Relaxed point defects in TaB2Ni (Cmcm)

Each is one defect in a periodic cell, named by the atoms that it adds and removes. Nearby atoms may have rearranged, and its site needn't be the most stable one. Unless it was free, the lattice is the bulk crystal's, which may come from another functional.

One interstitial H atom (B32HNi16Ta16, net moment 0.1 μB), relaxed in r2SCAN with the lattice free:
65
Lattice="6.6452 0 0 9.9678 -14.1294 0 13.2903 -14.1294 -6.4473" pbc="T T T"
Ni 24.918 -24.727 -5.664
B 19.952 -23.428 -5.657
B 23.239 -23.428 -5.657
Ni 21.596 -24.72 -5.646
B 19.938 -21.65 -5.644
B 23.253 -21.65 -5.644
Ta 18.273 -19.865 -5.644
Ta 21.596 -19.867 -5.644
Ni 16.612 -17.653 -5.642
Ni 19.934 -17.653 -5.642
B 14.95 -16.384 -5.643
B 18.273 -16.382 -5.643
B 14.95 -14.606 -5.645
B 18.273 -14.6 -5.642
Ta 13.289 -12.823 -5.643
Ta 16.611 -12.823 -5.643
Ta 18.273 -22.456 -4.03
Ta 21.596 -22.503 -4.03
B 19.939 -20.715 -4.03
B 23.252 -20.715 -4.03
B 16.611 -18.937 -4.03
B 19.935 -18.937 -4.03
Ni 14.95 -17.667 -4.03
Ni 18.273 -17.669 -4.03
Ta 13.286 -15.455 -4.03
Ta 16.615 -15.455 -4.03
B 14.95 -13.698 -4.03
B 18.273 -13.668 -4.03
B 14.95 -11.957 -4.03
B 11.628 -11.886 -4.03
Ni 9.982 -10.605 -4.03
Ni 13.273 -10.605 -4.03
H 14.95 -10.283 -4.03
Ni 16.612 -17.653 -2.418
Ni 19.934 -17.653 -2.418
B 14.95 -16.384 -2.418
B 18.273 -16.382 -2.418
B 11.628 -14.6 -2.419
B 14.95 -14.606 -2.416
Ta 13.289 -12.823 -2.418
Ta 16.611 -12.823 -2.418
Ni 11.628 -10.591 -2.415
Ni 14.95 -10.598 -2.397
B 9.985 -9.299 -2.403
B 13.271 -9.299 -2.403
B 6.64 -7.52 -2.417
B 9.97 -7.52 -2.417
Ta 8.305 -5.736 -2.416
Ta 11.628 -5.738 -2.417
Ta 13.289 -15.452 -0.807
Ta 16.612 -15.452 -0.807
B 11.628 -13.671 -0.805
B 14.95 -13.671 -0.808
B 11.628 -11.891 -0.815
B 14.95 -11.891 -0.798
Ni 9.967 -10.605 -0.807
Ni 13.289 -10.605 -0.807
Ta 8.305 -8.372 -0.81
Ta 11.628 -8.372 -0.803
B 6.644 -6.59 -0.807
B 9.967 -6.59 -0.807
B 6.644 -4.808 -0.807
B 9.967 -4.808 -0.807
Ni 4.983 -3.537 -0.807
Ni 8.305 -3.537 -0.806
